Relaxed structures from a DFT study of gaseous Te(OMe); name: methoxotellurium

They can include metastable forms and fragments. An ion may have rearranged or come apart. Learned potentials proposed many of the starting structures.

The neutral form of Te(OMe) (1 C, 3 H, 1 O and 1 Te atoms, doublet), relaxed in ωB97X-D3(BJ):
6
pbc="F F F"
Te 1.773 1.305 -0.875
C -0.378 -0.319 0.161
O 0.286 0.933 0.308
H 0.308 -1.153 0.335
H -0.815 -0.42 -0.837
H -1.174 -0.345 0.908

The cation of Te(OMe) (1 C, 3 H, 1 O and 1 Te atoms, charge +1, triplet), relaxed in ωB97X-D3(BJ):
6
pbc="F F F"
Te 1.857 1.316 -0.872
C -0.417 -0.346 0.164
O 0.401 0.869 0.184
H 0.21 -1.205 0.399
H -0.887 -0.447 -0.813
H -1.164 -0.188 0.938

The anion of Te(OMe) (1 C, 3 H, 1 O and 1 Te atoms, charge -1, singlet), relaxed in ωB97X-D3(BJ):
6
pbc="F F F"
Te 1.812 1.261 -0.924
C -0.376 -0.289 0.175
O 0.251 0.941 0.353
H 0.311 -1.138 0.332
H -0.798 -0.402 -0.838
H -1.199 -0.373 0.902
